Relaxed structures: ZrNCl on WSi2N4

In the stack, the two sheets are strained by up to about 3% to share a cell.

The stack (Cl18N70Si26W13Zr18), relaxed in r2SCAN+rVV10:
145
Lattice="10.6295 0 0 -5.3147 9.2054 0 0 0 30.4636" pbc="T T F"
N 1.636 0.471 7.034
N 9.404 1.181 7.034
N 6.542 1.889 7.033
N 3.679 2.596 7.033
N 0.818 3.305 7.033
N -2.045 4.013 7.033
N 5.723 4.721 7.033
N 2.862 5.429 7.033
N 0 6.137 7.032
N -2.862 6.845 7.033
N 4.905 7.553 7.034
N 2.044 8.261 7.033
N -0.817 8.97 7.033
Si 6.133 0.236 7.506
Si 3.271 0.944 7.507
Si 0.41 1.652 7.506
Si 8.177 2.361 7.507
Si 5.315 3.068 7.506
Si 2.453 3.776 7.506
Si -0.409 4.484 7.506
Si 7.359 5.193 7.506
Si 4.496 5.901 7.507
Si 1.636 6.61 7.506
Si -1.227 7.317 7.506
Si -4.089 8.024 7.506
Si 3.679 8.735 7.506
N 6.132 0.237 9.243
N 3.271 0.943 9.244
N 0.41 1.653 9.243
N 8.177 2.362 9.244
N 5.315 3.069 9.244
N 2.454 3.776 9.243
N -0.407 4.486 9.243
N 7.358 5.192 9.243
N 4.496 5.901 9.244
N 1.634 6.61 9.243
N -1.226 7.316 9.244
N -4.088 8.024 9.243
N 3.679 8.734 9.243
W 0 0 10.484
W 7.767 0.71 10.484
W 4.906 1.416 10.485
W 2.046 2.124 10.485
W -0.816 2.834 10.485
W 6.95 3.541 10.485
W 4.088 4.248 10.485
W 1.227 4.958 10.485
W -1.635 5.664 10.486
W 6.131 6.372 10.485
W 3.269 7.082 10.485
W 0.408 7.79 10.485
W -2.452 8.496 10.486
N 6.131 0.238 11.725
N 3.272 0.943 11.726
N 0.411 1.653 11.722
N 8.177 2.363 11.723
N 5.314 3.069 11.726
N 2.455 3.776 11.726
N -0.407 4.486 11.726
N 7.358 5.192 11.727
N 4.495 5.899 11.726
N 1.634 6.61 11.727
N -1.226 7.316 11.728
N -4.089 8.024 11.724
N 3.678 8.734 11.722
Si 6.132 0.239 13.463
Si 3.27 0.942 13.464
Si 0.411 1.651 13.459
Si 8.179 2.362 13.461
Si 5.315 3.069 13.466
Si 2.454 3.776 13.465
Si -0.406 4.485 13.464
Si 7.358 5.192 13.465
Si 4.495 5.901 13.464
Si 1.634 6.611 13.464
Si -1.227 7.316 13.466
Si -4.09 8.023 13.461
Si 3.678 8.735 13.458
N 1.634 0.469 13.93
N 9.405 1.181 13.924
N 6.544 1.891 13.935
N 3.68 2.595 13.94
N 0.82 3.301 13.934
N -2.041 4.013 13.936
N 5.722 4.722 13.94
N 2.86 5.43 13.939
N 0.001 6.137 13.941
N -2.865 6.844 13.938
N 4.902 7.555 13.929
N 2.044 8.266 13.932
N -0.817 8.969 13.939
Cl 2.084 1.197 17.189
Cl 5.624 1.192 17.185
Cl 9.164 1.194 17.194
Cl 0.307 4.264 17.186
Cl 3.855 4.261 17.183
Cl 7.393 4.262 17.184
Cl -1.46 7.33 17.184
Cl 2.082 7.324 17.188
Cl 5.629 7.329 17.189
Zr 0.309 2.216 19.009
Zr 3.854 2.216 19.007
Zr 7.397 2.215 19.007
Zr -1.46 5.284 19.006
Zr 2.082 5.284 19.007
Zr 5.626 5.283 19.007
Zr -3.234 8.351 19.008
Zr 0.31 8.352 19.007
Zr 3.852 8.352 19.009
N 0.309 0.17 19.485
N 3.853 0.169 19.485
N 7.396 0.169 19.486
N -1.462 3.239 19.486
N 2.082 3.239 19.485
N 5.625 3.238 19.486
N -3.232 6.307 19.485
N 0.31 6.307 19.486
N 3.854 6.307 19.485
N 0.309 2.216 21.209
N 3.854 2.216 21.209
N 7.396 2.215 21.209
N -1.461 5.284 21.209
N 2.082 5.284 21.209
N 5.625 5.284 21.209
N -3.234 8.353 21.209
N 0.311 8.352 21.209
N 3.852 8.352 21.209
Zr 0.309 0.169 21.685
Zr 3.853 0.17 21.686
Zr 7.396 0.17 21.688
Zr -1.462 3.239 21.687
Zr 2.081 3.236 21.687
Zr 5.624 3.238 21.688
Zr -3.233 6.307 21.685
Zr 0.31 6.307 21.687
Zr 3.853 6.306 21.687
Cl 2.081 1.193 23.509
Cl 5.625 1.193 23.51
Cl 9.168 1.193 23.511
Cl 0.31 4.261 23.51
Cl 3.853 4.261 23.511
Cl 7.396 4.261 23.509
Cl -1.462 7.329 23.51
Cl 2.082 7.331 23.511
Cl 5.624 7.33 23.51
